Relaxed structures: Fd-3m HfMo2(100) on P6/mmm NbAu2(11-20)

3 cells of HfMo2(100) on 4 of NbAu2(11-20), with [011] along [0001]; the film is strained by +2.6% and +0.8% in the plane and −1.8% along its normal. The learned potential PET-MAD placed the film on the substrate, for up to three pairs of terminations. DFT then relaxed up to 6 Å on each side of the interface, with the rest of the substrate held and the rest of the film rigid, and the same atoms of each slab alone.

The interface (40 Au, 21 Hf, 42 Mo and 20 Nb atoms), relaxed in r2SCAN+rVV10:
123
Lattice="5.467 0 0 0 16.1093 0 0 0 38.4" pbc="T T F"
Au 1.371 2.588 7.649
Au 4.105 2.588 7.649
Au 1.371 10.643 7.649
Au 4.105 10.643 7.649
Au 1.366 5.468 7.653
Au 4.099 5.468 7.653
Au 1.366 13.523 7.653
Au 4.099 13.523 7.653
Nb 0.002 0.003 7.982
Nb 2.735 0.003 7.982
Nb 0.002 8.058 7.982
Nb 2.735 8.058 7.982
Nb 2.73 4.029 10.014
Nb 5.464 4.029 10.014
Nb 2.73 12.083 10.014
Nb 5.464 12.083 10.014
Au 1.367 1.359 10.122
Au 4.1 1.359 10.122
Au 1.365 6.697 10.123
Au 4.098 6.697 10.123
Au 1.367 9.414 10.122
Au 4.1 9.414 10.122
Au 1.365 14.752 10.123
Au 4.098 14.752 10.123
Nb 0 0 12.421
Nb 2.733 0 12.421
Au 1.367 2.685 12.421
Au 4.1 2.685 12.421
Au 1.367 5.37 12.421
Au 4.1 5.37 12.421
Nb 0 8.055 12.421
Nb 2.733 8.055 12.421
Au 1.367 10.74 12.421
Au 4.1 10.74 12.421
Au 1.367 13.425 12.421
Au 4.1 13.425 12.421
Nb 0.018 4.032 14.644
Nb 0.017 12.076 14.644
Au 1.291 1.322 14.675
Nb 2.738 4.041 14.674
Au 1.389 6.693 14.714
Au 1.388 9.415 14.714
Nb 2.738 12.067 14.674
Au 1.29 14.786 14.675
Au 4.02 1.43 14.899
Au 4.113 6.682 14.851
Au 4.112 9.426 14.85
Au 4.019 14.678 14.899
Au 1.326 2.83 16.836
Au 1.325 13.275 16.837
Nb 0.473 8.053 16.988
Nb 2.471 16.108 17.003
Nb 5.272 16.108 17.012
Au 2.152 5.585 17.139
Au 2.153 10.52 17.139
Au 4.805 5.265 17.159
Au 4.806 10.841 17.159
Nb 3.407 8.052 18.219
Au 3.769 2.377 18.414
Au 3.769 13.728 18.414
Mo 1 1.278 19.104
Mo 1 14.827 19.104
Mo 0.856 4.006 19.166
Mo 0.726 6.631 19.226
Mo 0.727 9.473 19.226
Mo 0.857 12.099 19.166
Hf 3.561 5.318 19.916
Hf 3.562 10.786 19.916
Hf 3.704 16.107 20.002
Mo 2.262 2.684 20.943
Mo 2.206 8.052 20.928
Mo 4.887 8.052 20.94
Mo 2.262 13.419 20.943
Mo 5.007 2.671 20.959
Mo 5.007 13.433 20.959
Hf 0.855 5.359 21.842
Hf 0.855 10.745 21.842
Hf 0.921 16.106 21.87
Mo 3.633 1.33 22.759
Mo 3.615 4.025 22.773
Mo 3.58 6.702 22.759
Mo 3.58 9.401 22.759
Mo 3.615 12.078 22.773
Mo 3.632 14.774 22.759
Hf 0.887 2.677 23.715
Hf 0.867 8.051 23.688
Hf 0.887 13.426 23.714
Mo 2.247 5.366 24.613
Mo 4.979 5.367 24.614
Mo 2.247 10.736 24.613
Mo 4.979 10.736 24.614
Mo 2.247 16.106 24.613
Mo 4.979 16.106 24.614
Hf 3.613 2.681 25.538
Hf 3.613 8.051 25.538
Hf 3.613 13.421 25.538
Mo 0.88 1.335 26.46
Mo 0.881 4.023 26.46
Mo 0.88 6.705 26.46
Mo 0.881 9.392 26.46
Mo 0.88 12.075 26.46
Mo 0.881 14.762 26.46
Hf 3.615 5.368 27.371
Hf 3.615 10.738 27.371
Hf 3.615 16.107 27.371
Mo 2.251 2.681 28.282
Mo 4.987 2.682 28.289
Mo 2.251 8.051 28.282
Mo 4.987 8.052 28.289
Mo 2.251 13.421 28.282
Mo 4.987 13.421 28.289
Hf 0.887 -0.001 29.176
Hf 0.887 5.368 29.176
Hf 0.887 10.738 29.176
Mo 3.609 1.244 30.058
Mo 3.622 4.113 30.056
Mo 3.609 6.614 30.058
Mo 3.622 9.482 30.056
Mo 3.609 11.984 30.058
Mo 3.622 14.852 30.056
Hf 0.905 2.684 30.788
Hf 0.905 8.054 30.788
Hf 0.905 13.424 30.788

The strained slab of Fd-3m HfMo2(100) alone (21 Hf and 42 Mo atoms), relaxed in r2SCAN+rVV10:
63
Lattice="5.467 0 0 0 16.1093 0 0 0 25.6" pbc="T T F"
Mo 0.868 1.098 7.076
Mo 0.869 4.256 7.076
Mo 0.869 6.46 7.066
Mo 0.872 9.638 7.067
Mo 0.866 11.846 7.079
Mo 0.87 15 7.072
Hf 3.602 5.368 7.904
Hf 3.602 10.732 7.904
Hf 3.602 16.103 7.904
Mo 2.252 8.05 8.747
Mo 4.95 8.05 8.748
Mo 2.255 2.678 8.759
Mo 4.947 2.678 8.759
Mo 2.255 13.419 8.759
Mo 4.947 13.419 8.76
Hf 0.868 5.366 9.758
Hf 0.868 10.731 9.758
Hf 0.868 16.103 9.759
Mo 3.601 1.33 10.621
Mo 3.601 4.032 10.621
Mo 3.601 6.703 10.619
Mo 3.601 9.395 10.62
Mo 3.601 12.066 10.622
Mo 3.601 14.767 10.621
Hf 0.868 2.679 11.564
Hf 0.867 8.048 11.564
Hf 0.868 13.418 11.564
Mo 2.235 5.363 12.478
Mo 4.968 5.364 12.479
Mo 2.235 10.733 12.478
Mo 4.968 10.733 12.479
Mo 2.235 16.103 12.478
Mo 4.968 16.103 12.479
Hf 3.601 2.678 13.403
Hf 3.601 8.048 13.403
Hf 3.601 13.418 13.403
Mo 0.869 1.332 14.325
Mo 0.869 4.019 14.325
Mo 0.869 6.702 14.325
Mo 0.869 9.389 14.325
Mo 0.869 12.071 14.325
Mo 0.869 14.759 14.325
Hf 3.604 5.365 15.236
Hf 3.604 10.734 15.236
Hf 3.604 16.104 15.236
Mo 2.239 2.678 16.147
Mo 2.239 8.048 16.147
Mo 2.239 13.418 16.147
Mo 4.975 2.679 16.154
Mo 4.975 8.048 16.154
Mo 4.975 13.418 16.154
Hf 0.876 5.365 17.041
Hf 0.876 10.735 17.041
Hf 0.876 16.105 17.041
Mo 3.597 1.241 17.923
Mo 3.611 4.11 17.921
Mo 3.597 6.611 17.923
Mo 3.611 9.479 17.921
Mo 3.597 11.98 17.923
Mo 3.611 14.849 17.921
Hf 0.894 2.681 18.653
Hf 0.894 8.051 18.653
Hf 0.894 13.421 18.653

The interface (40 Au, 21 Hf, 42 Mo and 20 Nb atoms), relaxed in r2SCAN+rVV10:
123
Lattice="5.467 0 0 0 16.1093 0 0 0 36" pbc="T T F"
Au 1.371 2.588 6.53
Au 4.105 2.588 6.53
Au 1.366 5.468 6.533
Au 4.099 5.468 6.533
Au 1.371 10.643 6.53
Au 4.105 10.643 6.53
Au 1.366 13.523 6.533
Au 4.099 13.523 6.533
Nb 0.002 0.003 6.863
Nb 2.735 0.003 6.863
Nb 0.002 8.058 6.863
Nb 2.735 8.058 6.863
Nb 2.73 4.029 8.895
Nb 5.464 4.029 8.895
Nb 2.73 12.083 8.895
Nb 5.464 12.083 8.895
Au 1.367 1.359 9.002
Au 4.1 1.359 9.002
Au 1.365 6.697 9.004
Au 4.098 6.697 9.004
Au 1.367 9.414 9.002
Au 4.1 9.414 9.002
Au 1.365 14.752 9.004
Au 4.098 14.752 9.004
Nb 0 0 11.302
Nb 2.733 0 11.302
Au 1.367 2.685 11.302
Au 4.1 2.685 11.302
Au 1.367 5.37 11.302
Au 4.1 5.37 11.302
Nb 0 8.055 11.302
Nb 2.733 8.055 11.302
Au 1.367 10.74 11.302
Au 4.1 10.74 11.302
Au 1.367 13.425 11.302
Au 4.1 13.425 11.302
Nb 0.098 4.094 13.531
Nb 0.101 12.014 13.53
Au 4.059 1.307 13.604
Nb 2.692 4.069 13.555
Au 1.367 6.695 13.609
Au 1.368 9.413 13.609
Nb 2.692 12.039 13.554
Au 4.06 14.799 13.608
Au 1.327 1.354 13.694
Au 4.111 6.639 13.736
Au 4.111 9.469 13.734
Au 1.328 14.755 13.694
Au 4.17 3.007 15.582
Au 4.17 13.093 15.582
Nb 2.635 8.055 15.719
Nb 0.003 8.054 15.85
Au 1.405 5.406 16.013
Au 1.405 10.703 16.013
Au 1.35 2.641 16.105
Au 1.35 13.469 16.105
Nb 2.454 0.001 16.303
Nb 5.167 0 16.331
Au 4.094 5.552 16.856
Au 4.094 10.551 16.856
Hf 3.478 2.649 18.006
Hf 3.478 13.461 18.005
Hf 3.642 8.052 18.178
Mo 0.763 4.14 18.494
Mo 0.832 6.7 18.493
Mo 0.832 9.409 18.494
Mo 0.763 11.97 18.493
Mo 0.824 1.297 18.552
Mo 0.823 14.811 18.552
Hf 3.547 0 19.49
Hf 3.523 5.329 19.654
Hf 3.522 10.78 19.653
Mo 2.122 2.687 20.458
Mo 4.906 2.68 20.458
Mo 2.133 8.055 20.508
Mo 4.942 8.055 20.543
Mo 2.122 13.422 20.458
Mo 4.905 13.428 20.459
Hf 0.797 -0.001 21.362
Hf 0.789 5.357 21.361
Hf 0.788 10.752 21.361
Mo 3.529 1.329 22.308
Mo 3.521 4.005 22.326
Mo 3.524 6.698 22.339
Mo 3.524 9.41 22.338
Mo 3.52 12.104 22.326
Mo 3.529 14.78 22.307
Hf 0.79 2.683 23.233
Hf 0.79 8.053 23.233
Hf 0.79 13.423 23.233
Mo 4.89 -0.001 24.157
Mo 2.157 5.368 24.156
Mo 4.89 5.369 24.157
Mo 2.157 10.738 24.156
Mo 4.89 10.738 24.157
Mo 2.157 16.108 24.156
Hf 3.524 2.683 25.077
Hf 3.524 8.053 25.077
Hf 3.524 13.423 25.077
Mo 0.794 1.337 26.018
Mo 0.794 4.024 26.014
Mo 0.794 6.706 26.018
Mo 0.794 9.394 26.014
Mo 0.794 12.076 26.018
Mo 0.794 14.764 26.014
Hf 3.53 5.364 26.876
Hf 3.53 10.734 26.876
Hf 3.53 16.103 26.876
Mo 2.154 2.689 27.858
Mo 4.908 2.683 27.851
Mo 2.154 8.059 27.858
Mo 4.908 8.053 27.851
Mo 2.154 13.428 27.858
Mo 4.908 13.423 27.851
Hf 0.799 -0.002 28.7
Hf 0.799 5.368 28.7
Hf 0.799 10.738 28.7
Mo 3.528 1.148 29.493
Mo 3.527 4.179 29.518
Mo 3.528 6.518 29.493
Mo 3.527 9.549 29.518
Mo 3.528 11.888 29.493
Mo 3.527 14.918 29.518

The strained slab of Fd-3m HfMo2(100) alone (21 Hf and 42 Mo atoms), relaxed in r2SCAN+rVV10:
63
Lattice="5.467 0 0 0 16.1093 0 0 0 25.6" pbc="T T F"
Hf 3.534 2.683 7.027
Hf 3.534 8.053 7.027
Hf 3.534 13.422 7.027
Mo 0.788 1.254 7.771
Mo 0.792 4.108 7.771
Mo 0.788 6.624 7.771
Mo 0.792 9.478 7.771
Mo 0.788 11.994 7.771
Mo 0.792 14.848 7.771
Hf 3.525 5.368 8.661
Hf 3.525 10.738 8.661
Hf 3.525 16.107 8.661
Mo 2.153 2.683 9.495
Mo 4.897 2.682 9.499
Mo 2.153 8.053 9.495
Mo 4.897 8.052 9.499
Mo 2.153 13.423 9.495
Mo 4.897 13.422 9.499
Hf 0.79 5.367 10.449
Hf 0.79 10.737 10.449
Hf 0.79 16.107 10.449
Mo 3.523 1.346 11.364
Mo 3.523 4.019 11.363
Mo 3.523 6.716 11.364
Mo 3.523 9.388 11.363
Mo 3.523 12.086 11.364
Mo 3.523 14.758 11.363
Hf 0.789 2.681 12.283
Hf 0.789 8.051 12.283
Hf 0.789 13.421 12.283
Mo 2.156 5.366 13.206
Mo 4.889 5.367 13.207
Mo 2.156 10.736 13.206
Mo 4.889 10.736 13.207
Mo 2.156 16.106 13.206
Mo 4.889 16.106 13.207
Hf 3.524 2.682 14.127
Hf 3.524 8.051 14.127
Hf 3.524 13.421 14.127
Mo 0.794 1.335 15.068
Mo 0.793 4.022 15.064
Mo 0.794 6.705 15.068
Mo 0.793 9.392 15.064
Mo 0.794 12.074 15.068
Mo 0.793 14.762 15.064
Hf 3.53 5.362 15.926
Hf 3.53 10.732 15.926
Hf 3.53 16.102 15.926
Mo 2.154 2.687 16.907
Mo 4.908 2.682 16.901
Mo 2.154 8.057 16.907
Mo 4.908 8.051 16.901
Mo 2.154 13.426 16.907
Mo 4.908 13.421 16.901
Hf 0.798 5.367 17.749
Hf 0.798 10.736 17.749
Hf 0.798 16.106 17.749
Mo 3.528 1.147 18.542
Mo 3.528 6.516 18.542
Mo 3.528 11.886 18.542
Mo 3.526 4.177 18.568
Mo 3.526 9.547 18.568
Mo 3.526 14.917 18.568

The interface (40 Au, 21 Hf, 42 Mo and 20 Nb atoms), relaxed in r2SCAN+rVV10:
123
Lattice="5.467 0 0 0 16.1093 0 0 0 38.4" pbc="T T F"
Au 1.371 2.588 7.534
Au 4.105 2.588 7.534
Au 1.366 5.468 7.538
Au 4.099 5.468 7.538
Au 1.371 10.643 7.534
Au 4.105 10.643 7.534
Au 1.366 13.523 7.538
Au 4.099 13.523 7.538
Nb 0.002 0.003 7.867
Nb 2.735 0.003 7.867
Nb 0.002 8.058 7.867
Nb 2.735 8.058 7.867
Nb 2.73 4.029 9.899
Nb 5.464 4.029 9.899
Nb 2.73 12.083 9.899
Nb 5.464 12.083 9.899
Au 1.367 1.359 10.007
Au 4.1 1.359 10.007
Au 1.365 6.697 10.008
Au 4.098 6.697 10.008
Au 1.367 9.414 10.007
Au 4.1 9.414 10.007
Au 1.365 14.752 10.008
Au 4.098 14.752 10.008
Nb 0 0 12.306
Nb 2.733 0 12.306
Au 1.367 2.685 12.306
Au 4.1 2.685 12.306
Au 1.367 5.37 12.306
Au 4.1 5.37 12.306
Nb 0 8.055 12.306
Nb 2.733 8.055 12.306
Au 1.367 10.74 12.306
Au 4.1 10.74 12.306
Au 1.367 13.425 12.306
Au 4.1 13.425 12.306
Au 1.378 1.354 14.615
Au 4.088 1.354 14.615
Nb 2.733 4.027 14.645
Au 1.378 6.699 14.614
Au 4.088 6.699 14.614
Au 1.385 9.424 14.619
Au 4.081 9.424 14.619
Au 1.385 14.738 14.62
Au 4.081 14.738 14.62
Nb 0 4.027 14.673
Nb 0 12.081 14.717
Nb 2.733 12.081 14.658
Nb 0 8.053 16.699
Nb 0 16.107 16.702
Au 1.405 2.664 17.029
Au 4.063 2.664 17.029
Au 1.405 5.391 17.029
Au 4.064 5.391 17.029
Au 1.401 10.633 17.073
Au 4.066 10.633 17.073
Au 1.401 13.53 17.074
Au 4.066 13.53 17.074
Nb 2.734 0.002 17.523
Nb 2.733 8.052 17.526
Mo 0.001 1.138 18.795
Mo 0 6.916 18.795
Mo 0 12.08 18.884
Hf 0.001 4.025 19.215
Hf 0.002 9.474 19.401
Hf 0.002 14.686 19.405
Mo 2.735 2.593 19.809
Mo 2.735 5.456 19.802
Mo 2.735 10.879 19.99
Mo 2.736 13.272 20.001
Mo 2.735 0.12 20.193
Mo 2.736 7.928 20.194
Hf 0.001 1.389 21.279
Hf 0.002 6.651 21.277
Hf 0.002 12.072 21.337
Mo 1.415 4.02 21.875
Mo 4.056 4.02 21.876
Mo 1.398 9.389 22.011
Mo 4.072 9.389 22.011
Mo 1.4 14.755 22.011
Mo 4.07 14.754 22.011
Hf 2.735 1.366 22.894
Hf 2.735 6.676 22.893
Hf 2.735 12.071 22.913
Mo 0.002 2.698 23.829
Mo 0.002 5.325 23.807
Mo 0.002 10.7 23.846
Mo 0.002 8.027 23.873
Mo 0.002 13.432 23.863
Mo 0.002 16.1 23.856
Hf 2.736 4.008 24.76
Hf 2.736 9.378 24.76
Hf 2.736 14.748 24.76
Mo 1.368 1.324 25.684
Mo 4.103 1.323 25.683
Mo 1.368 6.694 25.684
Mo 4.103 6.693 25.683
Mo 1.368 12.063 25.684
Mo 4.103 12.063 25.683
Hf 0.004 4.007 26.591
Hf 0.004 9.377 26.591
Hf 0.004 14.747 26.591
Mo 2.738 5.354 27.484
Mo 2.738 10.723 27.484
Mo 2.738 16.093 27.484
Mo 2.741 2.672 27.562
Mo 2.741 8.041 27.562
Mo 2.741 13.411 27.562
Hf 0.006 1.336 28.437
Hf 0.006 6.706 28.437
Hf 0.006 12.076 28.437
Mo 1.36 4.037 29.37
Mo 4.126 4.045 29.371
Mo 1.36 9.407 29.37
Mo 4.126 9.415 29.371
Mo 1.36 14.777 29.37
Mo 4.126 14.784 29.371
Hf 2.736 1.262 30.109
Hf 2.736 6.632 30.109
Hf 2.736 12.002 30.109
Mo 5.462 5.289 30.863
Mo 5.462 10.659 30.863
Mo 5.462 16.028 30.863

The strained slab of Fd-3m HfMo2(100) alone (21 Hf and 42 Mo atoms), relaxed in r2SCAN+rVV10:
63
Lattice="5.467 0 0 0 16.1093 0 0 0 25.6" pbc="T T F"
Mo 4.06 1.328 6.641
Mo 4.059 6.697 6.641
Mo 4.06 12.068 6.641
Hf 5.362 4.023 7.445
Hf 5.361 9.393 7.445
Hf 5.362 14.763 7.445
Mo 2.779 0.016 8.182
Mo 2.787 2.659 8.188
Mo 2.779 5.386 8.182
Mo 2.787 8.029 8.188
Mo 2.779 10.755 8.182
Mo 2.787 13.4 8.188
Hf 5.455 1.34 9.129
Hf 5.455 6.709 9.129
Hf 5.455 12.079 9.129
Mo 1.358 4.021 9.969
Mo 1.358 9.39 9.969
Mo 1.358 14.76 9.969
Mo 4.081 4.02 10.085
Mo 4.081 9.389 10.086
Mo 4.081 14.759 10.085
Hf 2.721 1.337 10.95
Hf 2.721 6.707 10.95
Hf 2.721 12.076 10.95
Mo 0.001 2.675 11.885
Mo 0 5.361 11.869
Mo 0.001 8.045 11.885
Mo 5.466 10.73 11.869
Mo 0.001 13.415 11.885
Mo 0 16.1 11.869
Hf 2.732 4.018 12.807
Hf 2.732 9.387 12.807
Hf 2.732 14.757 12.807
Mo 1.365 1.333 13.73
Mo 4.099 1.333 13.729
Mo 1.365 6.703 13.73
Mo 4.099 6.702 13.729
Mo 1.365 12.073 13.73
Mo 4.099 12.072 13.729
Hf 0.001 4.017 14.638
Hf 0.001 9.386 14.638
Hf 0.001 14.756 14.638
Mo 2.735 5.363 15.531
Mo 2.735 10.733 15.531
Mo 2.735 16.102 15.531
Mo 2.738 2.681 15.609
Mo 2.738 8.051 15.609
Mo 2.738 13.42 15.609
Hf 0.003 1.346 16.484
Hf 0.003 6.715 16.484
Hf 0.003 12.085 16.484
Mo 1.357 4.047 17.416
Mo 4.123 4.054 17.418
Mo 1.357 9.416 17.416
Mo 4.123 9.424 17.418
Mo 1.357 14.786 17.416
Mo 4.123 14.794 17.418
Hf 2.733 1.272 18.155
Hf 2.733 6.641 18.155
Hf 2.733 12.011 18.155
Mo 5.459 5.298 18.91
Mo 5.459 10.668 18.91
Mo 5.459 16.038 18.91
